Cubic Na3MgYSe4 from first principles

This crystal was modelled from Na3CaYSe4 (P-43m; itself a randomly generated crystal) by replacing Ca by Mg.

The geometry is from PBE (VASP, 450 eV cutoff) under symmetry constraints. Single-point runs followed with the hybrid HSE06@PBE (GPAW). Values from the machine-learned potential PET-OMat-S and r2SCAN (VASP) follow a separate relaxation.

Computing times, on virtual CPUs of a shared server
Method | k-points | One run
PBE (VASP) | 4×4×4 | not given
r2SCAN (VASP) | 4×4×4 | not given
HSE06@PBE (GPAW) | 2×2×2 | 58 s on 2 CPUs
PET-OMat-S | n/a | under 1 s on 1 CPU
One run is the wall time to compute the 9-atom cell from scratch, at fixed geometry with those k-points, plus any analysis of its bands, orbitals and charges, which differs between methods.

data_Na3MgYSe4
_symmetry_space_group_name_H-M 'P-43m'
_symmetry_Int_Tables_number 215
_cell_length_a 6.409
_cell_length_b 6.409
_cell_length_c 6.409
_cell_angle_alpha 90
_cell_angle_beta 90
_cell_angle_gamma 90
loop_
_atom_site_label
_atom_site_fract_x
_atom_site_fract_y
_atom_site_fract_z
Na1 0 0 0.5
Mg1 0 0 0
Se1 0.2469 0.2469 0.2469
Y1 0.5 0.5 0.5

Y has 4 Se at 2.81 Å.

At 0 K, PBE finds no imaginary vibration at the zone centre.

Property | Method and value
Band gap (eV) | PBE gives 2.05, HSE06@PBE gives 2.97, r2SCAN gives 2.75
Formation energy (eV/atom) | PBE gives −1.126, PET-OMat-S gives −1.135, r2SCAN gives −1.351
Volume per atom (Å³) | PBE gives 29.25, PET-OMat-S gives 29.37, r2SCAN gives 28.53
Bulk modulus (GPa) | PET-OMat-S gives 37
Harmonic-mean electron mass (m_e) | PBE gives 0.480, r2SCAN gives 0.611
Harmonic-mean hole mass (m_e) | PBE gives 1.28, r2SCAN gives 1.28
Highest TO phonon at Γ (cm⁻¹) | PBE gives 274, PET-OMat-S gives 269

In PBE the gap is indirect; the valence edge is mainly Se p; the conduction edge is mainly Se s, Y s and Mg s.